Relaxed structures: GaP/GaAs0.125P0.875 on GaAs0.125P0.875(001)

Each layer is strained to the substrate's lattice, and an alloy is one quasirandom cell.

A superlattice of the two layers (As4Ga48P44), relaxed in r2SCAN:
96
Lattice="7.7244 0 0 0 7.7244 0 0 0 32.6303" pbc="T T T"
Ga 3.874 3.902 0.717
Ga 7.713 3.865 0.679
Ga -0.001 7.721 0.663
Ga 3.863 7.682 0.701
P 1.922 3.87 2.036
P 1.922 7.715 2.034
P 5.803 7.715 2.037
P 5.803 3.87 2.058
Ga 1.93 1.93 3.381
Ga 5.795 1.926 3.388
Ga 1.92 5.793 3.397
Ga 5.805 5.797 3.405
P 0.002 1.929 4.74
P 3.86 1.929 4.737
P 3.861 5.795 4.74
P 0.002 5.795 4.76
Ga 0.001 0.004 6.101
Ga 3.861 0.001 6.093
Ga 0 3.858 6.099
Ga 3.862 3.861 6.091
P 1.933 0.002 7.447
P 5.792 0.002 7.447
P 1.933 3.861 7.447
P 5.792 3.861 7.447
Ga 1.932 1.93 8.799
Ga 5.792 1.931 8.801
Ga 1.931 5.795 8.797
Ga 5.793 5.794 8.799
P 3.86 1.93 10.15
P 0.001 1.93 10.15
P 0.001 5.796 10.15
P 3.86 5.796 10.15
Ga 0 0.001 11.507
Ga 3.861 0.002 11.504
Ga 0.004 3.862 11.499
Ga 3.857 3.861 11.497
P 5.791 3.861 12.836
P 1.932 0.002 12.861
P 5.791 0.003 12.858
P 1.933 3.861 12.857
Ga 1.931 1.933 14.217
Ga 5.793 1.944 14.2
Ga 1.936 5.793 14.209
Ga 5.787 5.782 14.191
P 7.715 5.784 15.539
P 3.871 1.942 15.564
P 7.715 1.942 15.561
P 3.87 5.784 15.561
Ga 3.906 0 16.896
Ga 3.865 3.864 16.937
Ga 7.721 3.876 16.92
Ga 7.681 7.713 16.878
P 1.922 3.874 18.284
P 5.801 3.872 18.286
As 1.923 7.715 18.281
P 5.802 7.715 18.284
Ga 5.836 1.932 19.62
Ga 1.886 1.974 19.656
Ga 1.929 5.753 19.697
Ga 5.796 5.792 19.662
As 3.869 1.937 21.031
P 7.716 1.938 21.035
P 3.87 5.787 21.035
P 7.717 5.787 21.036
Ga 3.869 3.903 22.432
Ga 7.717 3.864 22.397
Ga 0 7.723 22.388
Ga 3.862 7.683 22.424
P 1.924 3.868 23.761
P 5.801 3.868 23.762
P 1.924 7.718 23.762
P 5.801 7.718 23.762
Ga 1.931 1.931 25.114
Ga 5.794 1.938 25.105
Ga 1.925 5.793 25.122
Ga 5.801 5.786 25.114
P 3.869 1.938 26.466
P 7.719 1.938 26.467
P 3.869 5.786 26.466
P 7.719 5.785 26.465
Ga 3.905 0 27.804
Ga 3.864 3.862 27.839
Ga 7.723 3.869 27.831
Ga 7.685 7.716 27.794
P 1.925 3.871 29.193
P 5.8 3.869 29.191
As 1.926 7.716 29.197
P 5.802 7.716 29.193
Ga 5.837 1.933 30.528
Ga 1.886 1.975 30.569
Ga 1.931 5.749 30.609
Ga 5.795 5.789 30.568
As 3.872 1.938 31.942
P 7.714 1.939 31.945
P 3.873 5.783 31.945
P 7.715 5.784 31.942
